Relaxed structures from a DFT study of a free-standing (001) film of 6 cation layers cut from polar orthorhombic (Pca21) Hf0.5Zr0.5O2; polar axis c, Hf and Zr in alternate planes, 1×2 cell, with 2 × (OH⁻ added on the positive face and H⁺ added on the negative face), doped with 1 Sr for Hf and 1 O vacancy per 53 Å² cell

They can include metastable forms, forms that only their symmetry keeps from distorting, and reference structures, such as a clean host or a free molecule. Many lattices were held, and may come from another functional. Learned potentials proposed many of the starting structures, and made any amorphous part.

A film (4 H, 11 Hf, 49 O, 1 Sr and 12 Zr atoms), relaxed in r2SCAN+rVV10:
77
Lattice="5.0381 0 0 -0.0032 10.4978 0 0 0 30.5" pbc="T T F"
H 1.462 1.869 7.009
O 2.084 1.234 7.395
O 2.644 4.169 7.45
H 3.411 4.78 7.404
O 4.646 5.978 8.076
O 0.569 8.603 8.158
O 0.249 3.191 8.309
O 4.346 0.572 8.683
Zr 3.501 2.428 8.689
Hf 1.148 4.896 8.765
Hf 1.135 10.421 8.799
Zr 4.018 7.698 8.868
O 2.319 6.477 9.738
O 2.723 9.172 9.76
O 2.138 1.291 10.007
O 2.644 3.852 9.995
O 0.348 4.617 10.678
O 4.644 7.196 10.682
O 0.404 9.804 10.728
O 4.467 2.072 10.829
Hf 3.663 0.214 11.129
Zr 1.456 8.043 11.15
Hf 3.583 5.351 11.215
Zr 1.26 2.76 11.298
O 2.297 6.581 12.399
O 2.776 9.214 12.371
O 2.271 1.3 12.484
O 2.688 3.987 12.499
O 4.633 0.604 13.111
O 4.62 5.85 13.086
O 0.461 8.459 13.113
O 0.404 3.242 13.22
Zr 3.663 2.385 13.723
Zr 3.732 7.669 13.697
Hf 1.343 10.268 13.7
Hf 1.318 5.053 13.764
O 2.738 9.091 14.945
O 2.284 1.181 14.993
O 2.718 3.841 15.007
O 2.315 6.45 14.963
O 4.6 1.918 15.641
O 0.364 4.556 15.622
O 4.646 7.15 15.607
O 0.37 9.787 15.579
Hf 3.689 0.121 16.241
Zr 1.306 2.756 16.227
Zr 1.364 8.003 16.225
Hf 3.659 5.386 16.256
O 2.281 1.33 17.502
O 2.685 3.963 17.513
O 2.337 6.583 17.507
O 2.744 9.229 17.474
O 4.69 5.854 18.133
O 0.406 8.523 18.09
O 4.672 0.661 18.159
O 0.356 3.229 18.166
Zr 3.59 2.452 18.701
Zr 3.744 7.636 18.74
Hf 1.37 10.287 18.762
Hf 1.338 4.977 18.872
O 2.723 9.01 19.93
O 2.856 3.848 20.044
O 2.334 6.449 20.036
O 2.485 1.109 20.054
O 0.381 9.795 20.593
O 0.409 4.514 20.661
O 4.716 7.184 20.769
Zr 3.726 5.335 21.231
Zr 1.52 8.042 21.27
Hf 3.666 10.472 21.307
Sr 1.487 2.652 21.85
O 4.27 1.635 22.11
O 2.485 9.401 22.47
O 2.321 6.55 22.562
H 3.881 3.182 22.701
O 3.462 4.077 22.822
H 2.517 6.698 23.491

A film (4 H, 11 Hf, 49 O, 1 Sr and 12 Zr atoms), relaxed in r2SCAN+rVV10:
77
Lattice="5.0381 0 0 -0.0032 10.4978 0 0 0 30.7" pbc="T T F"
H 1.296 1.973 7.009
O 1.923 1.333 7.379
O 2.489 4.262 7.441
H 3.257 4.873 7.395
O 4.488 6.071 8.056
O 0.426 8.68 8.148
O 0.095 3.286 8.296
O 4.193 0.658 8.635
Zr 3.347 2.515 8.674
Hf 0.989 4.991 8.749
Hf 0.984 0.011 8.776
Zr 3.87 7.788 8.862
O 2.167 6.562 9.739
O 2.573 9.259 9.746
O 1.983 1.375 9.99
O 2.485 3.945 9.986
O 0.182 4.718 10.662
O 4.491 7.275 10.676
O 0.244 9.886 10.695
O 4.31 2.157 10.779
Hf 3.509 0.301 11.107
Zr 1.303 8.127 11.133
Hf 3.416 5.441 11.214
Zr 1.096 2.857 11.271
O 2.146 6.681 12.408
O 2.621 9.303 12.358
O 2.106 1.398 12.476
O 2.519 4.085 12.495
O 4.48 0.695 13.051
O 0.207 3.371 13.136
O 4.441 5.946 13.144
O 0.294 8.542 13.062
Zr 3.512 2.471 13.693
Zr 3.586 7.783 13.706
Hf 1.188 10.357 13.67
Hf 1.138 5.124 13.765
O 2.581 9.169 14.919
O 2.134 1.25 15.032
O 2.509 3.893 15.002
O 2.138 6.538 14.98
O 0.183 9.797 15.437
O 4.522 2.04 15.482
O 0.204 4.624 15.64
O 4.505 7.201 15.769
Hf 3.448 5.393 16.143
Hf 3.586 0.251 16.188
Zr 1.237 8.161 16.242
Zr 1.172 2.796 16.357
O 2.63 9.396 17.446
O 2.747 4.086 17.544
O 2.37 6.643 17.623
O 4.858 0.892 17.705
O 2.352 1.481 17.653
O 0.286 8.767 18.01
O 0.357 3.54 18.175
Zr 3.663 7.869 18.702
Hf 1.235 0.038 18.892
Zr 3.791 2.419 18.881
Hf 1.543 5.018 19.044
O 4.89 6.272 19.197
O 2.661 9.149 19.925
O 3.033 3.922 20.09
O 2.523 1.151 20.218
O 0.009 1.34 20.178
O 2.522 6.607 20.36
O 0.187 9.283 20.525
O 0.638 4.382 20.794
Zr 4.12 5.465 21.199
Hf 3.761 10.462 21.239
Zr 1.513 8.078 21.442
Sr 1.54 2.602 21.91
O 0.05 6.939 22.182
O 2.565 9.363 22.51
O 4.291 1.237 22.802
O 3.183 4.493 22.811
H 4.08 0.916 23.683
H 3.284 4.864 23.691

A film (4 H, 11 Hf, 49 O, 1 Sr and 12 Zr atoms), relaxed in r2SCAN+rVV10:
77
Lattice="5.0381 0 0 -0.0032 10.4978 0 0 0 30.5" pbc="T T F"
H 1.432 1.889 7.013
O 2.058 1.25 7.384
O 2.623 4.181 7.436
H 3.391 4.791 7.39
O 4.625 5.99 8.063
O 0.555 8.611 8.151
O 0.229 3.203 8.294
O 4.325 0.582 8.662
Zr 3.48 2.439 8.675
Hf 1.128 4.908 8.751
Hf 1.115 10.433 8.788
Zr 3.998 7.71 8.854
O 2.3 6.489 9.724
O 2.705 9.184 9.752
O 2.12 1.302 9.996
O 2.624 3.864 9.98
O 0.327 4.629 10.664
O 4.625 7.209 10.667
O 0.383 9.819 10.716
O 4.449 2.081 10.812
Hf 3.642 0.226 11.119
Zr 1.434 8.057 11.137
Hf 3.563 5.365 11.2
Zr 1.241 2.773 11.284
O 2.276 6.595 12.385
O 2.754 9.229 12.363
O 2.25 1.313 12.473
O 2.667 4 12.481
O 4.612 0.618 13.1
O 4.598 5.866 13.071
O 0.438 8.475 13.098
O 0.382 3.256 13.204
Zr 3.64 2.399 13.71
Hf 1.299 5.069 13.745
Zr 3.711 7.685 13.685
Hf 1.32 10.281 13.691
O 2.715 9.104 14.941
O 2.261 1.194 14.983
O 2.697 3.858 14.982
O 2.293 6.467 14.951
O 4.572 1.93 15.633
O 0.343 4.57 15.596
O 4.631 7.17 15.588
O 0.347 9.801 15.572
Hf 3.664 0.13 16.232
Zr 1.282 2.773 16.204
Hf 3.644 5.406 16.233
Zr 1.345 8.019 16.224
O 2.253 1.341 17.496
O 2.668 3.978 17.476
O 2.324 6.599 17.495
O 2.724 9.244 17.476
O 0.334 3.25 18.127
O 4.682 5.881 18.096
O 0.39 8.545 18.104
O 4.653 0.674 18.154
Zr 3.574 2.473 18.663
Zr 3.729 7.631 18.749
Hf 1.33 4.998 18.842
Hf 1.35 10.307 18.761
O 2.703 9.034 19.934
O 2.835 3.849 19.996
O 2.313 6.462 20.024
O 2.491 1.136 20.075
O 0.409 4.531 20.608
O 0.363 9.84 20.617
O 4.691 7.216 20.768
Zr 3.707 5.276 21.268
Zr 1.488 8.008 21.256
Hf 3.613 10.427 21.29
Sr 1.479 2.777 21.863
O 4.24 1.603 22.225
H 3.959 2.564 22.503
O 2.481 9.373 22.471
O 2.255 6.542 22.563
O 3.504 3.983 22.683
H 2.456 6.711 23.487

A film (4 H, 11 Hf, 49 O, 1 Sr and 12 Zr atoms), relaxed in r2SCAN+rVV10:
77
Lattice="5.0381 0 0 -0.0032 10.4978 0 0 0 31.2" pbc="T T F"
H 1.927 1.366 7.001
O 2.135 1.245 7.931
H 3.22 5.087 7.969
O 2.461 4.488 8.107
O 0.039 9.133 8.234
O 4.798 6.286 8.482
O 0.009 3.518 8.737
Zr 3.337 2.694 9.114
Hf 1.047 10.453 9.268
Hf 0.982 5.109 9.51
Zr 4.127 7.875 9.486
O 4.509 1.098 9.76
O 2.542 9.221 10.085
O 2.509 6.541 10.389
O 2.137 1.342 10.556
O 2.645 3.874 10.627
O 0.081 9.322 10.843
O 5.028 6.748 11.005
O 0.2 4.214 11.29
Hf 3.644 0.23 11.538
Hf 3.64 5.373 11.84
Zr 1.494 8.045 11.786
Zr 1.398 2.692 12.056
O 0.113 1.139 12.487
O 2.925 9.194 12.749
O 2.367 6.596 13.046
O 2.761 1.443 13.064
O 2.745 4.039 13.161
O 0.394 8.432 13.492
O 4.714 5.834 13.652
O 0.58 3.239 13.945
Zr 3.776 7.704 14.325
Hf 1.382 5.123 14.446
Sr 1.252 10.489 14.384
Zr 3.777 2.56 14.469
O 2.442 6.476 15.629
O 2.948 9.103 15.645
O 2.613 1.353 15.727
O 2.867 3.924 15.717
O 4.973 1.701 16.03
O 4.842 7.124 16.135
O 0.467 4.535 16.256
O 0.518 9.763 16.711
Zr 1.471 2.738 16.896
Hf 3.805 5.439 16.929
Zr 1.491 8.016 16.936
Hf 3.77 0.152 17.002
O 2.397 1.338 18.221
O 2.454 6.589 18.181
O 2.868 9.198 18.226
O 2.841 4 18.332
O 0.411 3.198 18.605
O 4.835 5.96 18.676
O 4.69 0.705 18.917
O 0.51 8.445 18.992
Hf 1.384 4.985 19.429
Hf 1.39 10.305 19.375
Zr 3.789 7.628 19.496
Zr 3.794 2.478 19.639
O 2.254 1.1 20.724
O 4.975 4.204 20.735
O 2.349 6.394 20.708
O 2.682 9.048 20.686
O 2.469 3.819 21.083
O 4.581 1.746 21.523
O 4.748 6.916 21.473
O 0.186 9.603 21.54
Hf 3.758 5.264 22.007
Zr 1.464 8.008 21.973
Hf 3.426 10.497 21.996
Zr 0.956 2.91 22.199
O 2.315 6.277 23.245
O 2.508 9.202 23.218
O 2.273 1.581 23.294
O 4.884 4.148 23.278
H 2.113 1.262 24.187
H 2.373 6.378 24.199

A film (4 H, 11 Hf, 49 O, 1 Sr and 12 Zr atoms), relaxed in r2SCAN+rVV10:
77
Lattice="5.0381 0 0 -0.0032 10.4978 0 0 0 30.6" pbc="T T F"
H 1.424 1.898 6.985
H 3.373 4.784 7.335
O 2.041 1.255 7.368
O 2.605 4.175 7.395
O 4.608 6 7.976
O 0.47 8.672 8.067
O 0.186 3.202 8.197
O 4.282 0.606 8.742
Zr 3.45 2.467 8.66
Hf 1.093 4.904 8.682
Zr 3.94 7.715 8.745
Hf 1.085 10.457 8.77
O 2.253 6.507 9.63
O 2.647 9.19 9.655
O 2.071 1.33 9.987
O 2.589 3.876 9.961
O 0.3 4.629 10.56
O 4.57 7.253 10.567
O 0.353 9.8 10.702
O 4.433 2.138 10.81
Zr 1.4 8.051 11.023
Hf 3.633 0.271 11.064
Hf 3.572 5.373 11.153
Zr 1.227 2.814 11.308
O 2.237 6.606 12.285
O 2.704 9.233 12.251
O 2.253 1.335 12.455
O 2.708 4.039 12.519
O 4.68 5.973 12.838
O 4.638 0.646 13.012
O 0.367 3.399 13.189
O 0.473 8.44 13.285
Zr 3.626 7.718 13.489
Zr 3.643 2.422 13.675
Hf 1.304 5.189 13.737
Hf 1.331 10.305 13.712
O 2.958 9.157 14.828
O 2.313 1.218 14.945
O 2.768 6.388 14.864
O 2.51 3.804 15.217
O 4.702 1.952 15.384
O 0.246 5.458 15.422
O 0.486 9.966 15.626
Zr 3.745 0.156 16.093
Sr 1.195 7.777 16.172
Zr 1.266 2.619 16.404
Hf 3.621 5.14 16.484
O 4.72 3.597 17.349
O 2.541 1.393 17.476
O 2.514 6.503 17.633
O 2.939 9.299 17.553
O 2.294 3.939 17.961
O 4.904 6.235 17.968
O 5.007 1.092 18.059
O 0.44 8.774 18.582
Hf 1.545 10.439 18.649
Zr 3.766 7.791 18.78
Zr 3.771 2.575 18.919
Hf 1.36 5.43 19.065
O 5.031 4.045 19.906
O 2.257 1.284 20.056
O 2.67 9.235 20.11
O 2.687 6.622 20.162
O 2.519 4.016 20.598
O 0.217 6.582 20.7
O 4.641 1.658 20.79
Zr 1.081 2.81 21.429
Hf 3.946 5.241 21.402
O 0.085 9.426 21.431
Hf 3.465 0.062 21.465
Zr 1.579 8.093 21.481
O 0.031 4.07 22.556
O 2.351 1.585 22.677
O 2.7 6.397 22.674
O 2.564 9.28 22.714
H 2.107 1.236 23.539
H 2.832 6.54 23.615

A film (4 H, 11 Hf, 49 O, 1 Sr and 12 Zr atoms), relaxed in r2SCAN+rVV10:
77
Lattice="5.0381 0 0 -0.0032 10.4978 0 0 0 30.6" pbc="T T F"
H 1.47 1.892 6.982
H 3.413 4.782 7.337
O 2.085 1.251 7.371
O 2.646 4.173 7.398
O 4.647 5.998 7.98
O 0.504 8.673 8.066
O 0.227 3.2 8.203
Zr 3.49 2.466 8.665
Hf 1.134 4.903 8.685
Zr 3.976 7.712 8.749
O 4.322 0.606 8.751
Hf 1.124 10.454 8.773
O 2.291 6.507 9.634
O 2.685 9.188 9.657
O 2.11 1.33 9.99
O 2.631 3.876 9.964
O 0.342 4.629 10.564
O 4.609 7.253 10.57
O 0.393 9.797 10.705
O 4.471 2.139 10.817
Zr 1.438 8.049 11.03
Hf 3.673 0.27 11.065
Hf 3.614 5.372 11.157
Zr 1.268 2.814 11.311
O 2.281 6.605 12.29
O 2.746 9.232 12.254
O 2.295 1.334 12.457
O 2.752 4.038 12.522
O 4.725 5.972 12.842
O 4.681 0.644 13.013
O 0.413 3.397 13.192
O 0.516 8.439 13.286
Zr 3.67 7.718 13.492
Zr 3.69 2.418 13.675
Hf 1.349 5.187 13.74
Hf 1.375 10.304 13.716
O 3.001 9.156 14.831
O 2.357 1.217 14.948
O 2.814 6.387 14.869
O 2.557 3.803 15.216
O 4.745 1.95 15.386
O 0.292 5.446 15.428
O 0.527 9.965 15.629
Zr 3.786 0.156 16.1
Sr 1.235 7.774 16.173
Zr 1.309 2.624 16.4
Hf 3.664 5.138 16.489
O 4.76 3.589 17.354
O 2.569 1.392 17.479
O 2.55 6.501 17.636
O 2.973 9.296 17.555
O 2.334 3.939 17.961
O 4.939 6.231 17.969
O 5.031 1.078 18.064
O 0.475 8.766 18.581
Hf 1.576 10.435 18.649
Zr 3.798 7.788 18.783
Zr 3.804 2.569 18.921
Hf 1.395 5.425 19.067
O 0.028 4.041 19.909
O 2.287 1.279 20.057
O 2.701 9.23 20.111
O 2.719 6.617 20.164
O 2.553 4.01 20.598
O 0.248 6.578 20.7
O 4.671 1.656 20.794
Zr 1.113 2.806 21.431
Hf 3.979 5.237 21.403
O 0.115 9.422 21.429
Hf 3.495 0.058 21.466
Zr 1.608 8.089 21.481
O 0.064 4.067 22.558
O 2.383 1.581 22.679
O 2.731 6.391 22.675
O 2.593 9.277 22.714
H 2.139 1.229 23.54
H 2.854 6.524 23.618

A film (4 H, 11 Hf, 49 O, 1 Sr and 12 Zr atoms), relaxed in r2SCAN+rVV10:
77
Lattice="5.0381 0 0 -0.0032 10.4978 0 0 0 30.4" pbc="T T F"
H 2.288 1.68 6.998
H 3.372 5.257 7.656
O 2.452 1.498 7.929
O 2.685 4.664 7.999
O 4.983 6.566 8.149
O 0.129 9.487 8.067
O 0.171 3.698 8.202
Hf 1.252 0.184 9.145
Zr 3.658 3.004 9.13
Hf 1.027 5.23 9.178
Zr 4.271 8.05 9.23
O 4.977 1.504 9.98
O 2.671 9.378 9.952
O 2.648 6.722 10.148
O 2.495 1.446 10.422
O 2.374 4.058 10.433
O 0.179 9.425 10.592
O 4.89 4.162 10.67
O 0.116 6.795 10.734
Hf 3.81 0.278 11.468
Zr 1.576 8.147 11.54
Hf 3.616 5.514 11.609
Zr 1.345 2.691 11.72
O 0.388 0.875 12.526
O 2.812 9.442 12.679
O 2.348 6.74 12.832
O 2.822 1.565 12.878
O 2.636 4.146 12.9
O 0.352 8.693 13.116
O 0.258 3.445 13.241
O 4.694 6.066 13.357
Hf 1.249 5.112 14.113
Zr 3.895 7.884 14.229
Hf 1.317 10.458 14.178
Zr 3.719 2.669 14.331
O 0.054 1.454 15.19
O 2.531 9.031 15.23
O 2.428 1.298 15.436
O 2.181 6.385 15.44
O 2.456 3.847 15.465
O 0.126 9.336 15.451
O 5.01 4.264 15.678
O 4.525 6.968 16.081
Zr 1.189 2.587 16.628
Zr 1.287 7.989 16.555
Hf 3.479 5.233 16.704
Sr 3.861 0.131 16.93
O 4.439 2.559 17.655
O 2.477 9.029 17.937
O 2.111 6.511 17.981
O 2.148 3.933 18.052
O 1.881 1.235 18.194
O 0.112 8.75 18.341
O 4.545 5.689 18.428
Zr 3.606 7.588 18.968
Zr 3.361 2.449 19.328
Hf 1.285 10.15 19.419
Hf 1.209 5.24 19.483
O 4.521 0.676 19.676
O 2.778 8.939 20.347
O 4.88 3.598 20.389
O 2.689 6.418 20.475
O 2.355 3.886 20.614
O 2.249 1.112 20.862
O 0.184 6.331 21.021
O 0.392 9.198 21.188
Hf 3.825 10.379 21.646
Hf 3.804 4.936 21.79
Zr 1.782 7.802 21.815
Zr 1.08 2.726 21.997
O 4.821 1.325 22.578
O 0.273 4.286 22.905
O 2.838 9.116 22.855
O 2.836 3.275 23.002
O 2.487 6.107 23.006
H 3.511 2.663 23.334
H 1.819 5.513 23.402

A film (4 H, 11 Hf, 49 O, 1 Sr and 12 Zr atoms), relaxed in r2SCAN+rVV10:
77
Lattice="5.0381 0 0 -0.0032 10.4978 0 0 0 30.2" pbc="T T F"
H 3.89 10.004 7.011
H 3.608 5.156 7.131
O 4.312 9.108 7.127
O 3.538 1.109 7.247
O 2.898 4.487 7.209
Sr 1.123 0.322 7.874
O 0.58 3.197 7.898
O 4.909 6.316 7.888
Zr 3.708 2.673 8.316
Hf 1.258 5.014 8.445
Zr 3.968 7.943 8.737
O 2.377 6.588 9.449
O 2.513 9.226 9.486
O 2.335 1.419 9.614
O 2.675 3.96 9.718
O 0.011 9.484 9.868
O 4.739 1.801 10.059
O 0.303 4.557 10.274
O 4.644 7.139 10.56
Hf 3.586 0.204 10.719
Zr 1.33 2.752 10.854
Hf 3.614 5.389 10.935
Zr 1.376 8.099 10.857
O 2.303 1.329 12.13
O 2.244 6.582 12.096
O 2.699 9.266 12.069
O 2.718 3.968 12.198
O 4.699 0.649 12.58
O 0.378 3.255 12.773
O 4.599 5.84 12.849
O 0.395 8.557 12.772
Zr 3.692 7.673 13.349
Zr 3.694 2.392 13.38
Hf 1.321 5.028 13.423
Hf 1.326 10.323 13.393
O 2.294 6.451 14.642
O 2.723 9.089 14.635
O 2.334 1.173 14.663
O 2.74 3.828 14.722
O 4.692 1.851 15.198
O 4.631 7.17 15.248
O 0.378 4.542 15.273
O 0.362 9.803 15.278
Hf 3.668 0.144 15.941
Zr 1.339 2.729 15.906
Hf 3.68 5.39 15.898
Zr 1.334 8.006 15.881
O 2.32 1.359 17.204
O 2.323 6.598 17.167
O 2.704 9.234 17.178
O 2.763 4.009 17.334
O 0.355 3.217 17.649
O 4.717 5.956 17.683
O 4.632 0.698 17.828
O 0.347 8.536 17.796
Hf 1.3 5.011 18.414
Zr 3.686 7.634 18.409
Hf 1.302 10.32 18.406
Zr 3.71 2.481 18.593
O 2.633 9.047 19.648
O 2.236 1.116 19.701
O 2.277 6.426 19.697
O 4.926 4.25 19.752
O 2.415 3.846 20.074
O 4.688 6.967 20.45
O 0.171 9.639 20.403
O 4.559 1.76 20.474
Hf 3.402 0.018 20.945
Hf 3.704 5.3 20.986
Zr 1.427 8.012 20.952
Zr 0.893 2.958 21.19
O 2.254 6.312 22.236
O 2.471 9.236 22.176
O 2.236 1.608 22.251
O 4.809 4.179 22.278
H 2.099 1.298 23.152
H 2.315 6.413 23.189

A film (4 H, 11 Hf, 49 O, 1 Sr and 12 Zr atoms), relaxed in r2SCAN+rVV10:
77
Lattice="5.0381 0 0 -0.0032 10.4978 0 0 0 30.2" pbc="T T F"
H 1.126 7.307 7.016
H 1.406 2.493 7.104
O 0.697 6.42 7.139
O 2.105 1.811 7.177
O 1.476 8.938 7.261
O 4.449 0.551 7.877
O 0.148 3.676 7.882
Sr 3.895 8.149 7.872
Zr 1.318 0.017 8.31
Zr 3.778 2.38 8.395
Hf 1.053 5.303 8.774
O 2.647 3.984 9.449
O 2.505 6.579 9.481
O 2.697 9.287 9.613
O 2.355 1.311 9.697
O 5.001 6.817 9.862
O 0.266 9.661 10.064
O 4.712 1.904 10.268
O 0.335 4.468 10.532
Zr 1.438 8.072 10.714
Hf 3.691 0.136 10.852
Zr 1.41 2.744 10.917
Hf 3.642 5.463 10.857
O 2.781 3.979 12.104
O 2.331 6.611 12.065
O 2.743 9.227 12.128
O 2.335 1.312 12.179
O 0.379 8.53 12.647
O 4.705 0.629 12.718
O 4.677 5.932 12.711
O 0.472 3.216 12.879
Zr 3.733 2.396 13.405
Hf 1.349 5.049 13.362
Zr 3.711 7.699 13.375
Hf 1.359 10.268 13.393
O 2.31 6.439 14.627
O 2.331 1.168 14.674
O 2.766 3.847 14.68
O 2.708 9.078 14.672
O 0.39 4.57 15.226
O 4.648 7.162 15.237
O 4.671 1.872 15.256
O 0.342 9.773 15.255
Hf 3.669 0.149 15.947
Zr 1.348 2.748 15.871
Hf 3.694 5.386 15.891
Zr 1.336 7.996 15.905
O 2.314 1.372 17.206
O 2.341 6.601 17.165
O 2.707 9.242 17.193
O 2.766 4.012 17.307
O 0.358 3.236 17.621
O 4.733 5.968 17.674
O 4.631 0.698 17.834
O 0.352 8.544 17.801
Hf 1.31 5.012 18.403
Zr 3.693 7.639 18.417
Hf 1.309 10.332 18.413
Zr 3.718 2.484 18.57
O 2.235 1.128 19.708
O 4.937 4.255 19.738
O 2.284 6.433 19.693
O 2.639 9.056 19.654
O 2.426 3.851 20.053
O 4.695 6.971 20.444
O 0.176 9.645 20.412
O 4.565 1.766 20.458
Hf 3.408 0.027 20.948
Hf 3.715 5.301 20.976
Zr 1.434 8.019 20.956
Zr 0.905 2.956 21.17
O 2.248 1.62 22.249
O 2.265 6.312 22.229
O 2.478 9.242 22.179
O 4.821 4.178 22.263
H 2.121 1.332 23.159
H 2.32 6.4 23.184

A film (4 H, 11 Hf, 49 O, 1 Sr and 12 Zr atoms), relaxed in r2SCAN+rVV10:
77
Lattice="5.0381 0 0 -0.0032 10.4978 0 0 0 30.2" pbc="T T F"
H 3.856 4.848 7.011
O 4.279 3.952 7.128
H 3.571 10.493 7.12
O 3.496 6.448 7.243
O 2.862 9.824 7.201
O 4.881 1.161 7.882
Sr 1.087 5.661 7.872
O 0.543 8.533 7.889
Zr 3.671 8.011 8.313
Hf 1.221 10.35 8.437
Zr 3.938 2.784 8.736
O 2.346 1.426 9.446
O 2.484 4.066 9.491
O 2.298 6.758 9.612
O 2.633 9.296 9.709
O 5.019 4.324 9.869
O 4.703 7.136 10.053
O 0.259 9.89 10.263
O 4.615 1.975 10.554
Hf 3.55 5.542 10.72
Hf 3.576 0.23 10.925
Zr 1.345 2.937 10.857
Zr 1.288 8.091 10.85
O 2.209 1.418 12.097
O 2.675 4.101 12.076
O 2.267 6.67 12.123
O 2.669 9.31 12.184
O 4.663 5.994 12.584
O 4.562 0.675 12.836
O 0.367 3.394 12.758
O 0.332 8.598 12.78
Zr 3.67 2.506 13.348
Hf 1.294 5.166 13.382
Zr 3.64 7.743 13.378
Hf 1.281 10.368 13.423
O 2.27 1.282 14.639
O 2.712 3.93 14.666
O 2.279 6.525 14.66
O 2.669 9.17 14.686
O 4.622 1.989 15.218
O 0.332 4.651 15.216
O 4.621 7.224 15.22
O 0.323 9.887 15.324
Hf 3.618 0.257 15.92
Zr 1.297 2.838 15.869
Hf 3.649 5.465 15.911
Zr 1.293 8.091 15.915
O 2.271 1.461 17.185
O 2.297 6.694 17.179
O 2.679 9.338 17.194
O 2.714 4.102 17.313
O 0.308 3.333 17.618
O 4.688 6.059 17.678
O 4.588 0.801 17.822
O 0.318 8.624 17.818
Hf 1.262 5.104 18.414
Zr 3.647 7.736 18.426
Hf 1.266 10.425 18.391
Zr 3.677 2.573 18.573
O 2.185 1.217 19.692
O 4.876 4.34 19.738
O 2.233 6.524 19.7
O 2.58 9.148 19.654
O 2.366 3.943 20.062
O 4.643 7.057 20.446
O 0.114 9.732 20.419
O 4.509 1.855 20.459
Hf 3.35 0.116 20.945
Hf 3.657 5.392 20.981
Zr 1.376 8.113 20.956
Zr 0.847 3.047 21.175
O 2.19 1.705 22.245
O 2.213 6.405 22.235
O 2.422 9.334 22.179
O 4.765 4.267 22.267
H 2.052 1.398 23.145
H 2.273 6.5 23.189

A film (4 H, 11 Hf, 49 O, 1 Sr and 12 Zr atoms), relaxed in r2SCAN+rVV10:
77
Lattice="5.0381 0 0 -0.0032 10.4978 0 0 0 31" pbc="T T F"
H 1.958 5.506 6.993
H 1.383 2.512 7.923
O 2.136 5.865 7.864
O 2.08 1.835 8.006
O 1.353 8.902 8.099
Sr 3.659 7.958 8.589
O 4.428 0.573 8.669
O 0.085 3.778 8.659
Zr 1.259 10.466 9.136
Zr 3.775 2.377 9.198
Hf 1.206 5.222 9.587
O 2.692 3.929 10.328
O 2.562 6.555 10.426
O 2.716 9.232 10.403
O 2.374 1.275 10.506
O 0.036 6.729 10.458
O 0.289 9.625 10.909
O 4.742 1.882 11.054
O 0.431 4.437 11.379
Zr 1.466 8.022 11.521
Hf 3.706 0.1 11.644
Hf 3.73 5.414 11.696
Zr 1.435 2.686 11.763
O 2.846 3.938 12.938
O 2.389 6.571 12.92
O 2.776 9.187 12.927
O 2.383 1.267 13.002
O 4.755 0.601 13.51
O 4.753 5.918 13.497
O 0.416 8.489 13.46
O 0.526 3.177 13.719
Zr 3.781 2.354 14.227
Hf 1.415 5.013 14.181
Zr 3.75 7.666 14.198
Hf 1.394 10.226 14.201
O 2.373 1.126 15.491
O 2.815 3.807 15.507
O 2.362 6.395 15.461
O 2.745 9.039 15.485
O 0.435 4.534 16.045
O 4.716 1.827 16.076
O 4.694 7.117 16.054
O 0.377 9.729 16.063
Zr 1.393 2.71 16.689
Hf 3.743 5.343 16.72
Zr 1.378 7.955 16.724
Hf 3.709 0.11 16.765
O 2.355 1.332 18.025
O 2.384 6.563 17.992
O 2.747 9.203 18.01
O 2.808 3.972 18.133
O 0.397 3.2 18.438
O 4.776 5.93 18.5
O 0.392 8.507 18.616
O 4.673 0.659 18.654
Hf 1.352 4.972 19.228
Zr 3.734 7.603 19.237
Hf 1.351 10.293 19.231
Zr 3.764 2.446 19.393
O 2.277 1.086 20.527
O 2.326 6.392 20.516
O 2.678 9.015 20.474
O 4.974 4.208 20.558
O 2.462 3.811 20.877
O 0.216 9.6 21.232
O 4.605 1.722 21.281
O 4.737 6.928 21.268
Hf 3.754 5.259 21.797
Zr 1.477 7.973 21.778
Hf 3.445 10.481 21.768
Zr 0.943 2.914 21.993
O 2.522 9.197 23
O 2.285 1.574 23.069
O 4.859 4.135 23.085
O 2.304 6.265 23.052
H 2.162 1.286 23.978
H 2.361 6.355 24.007
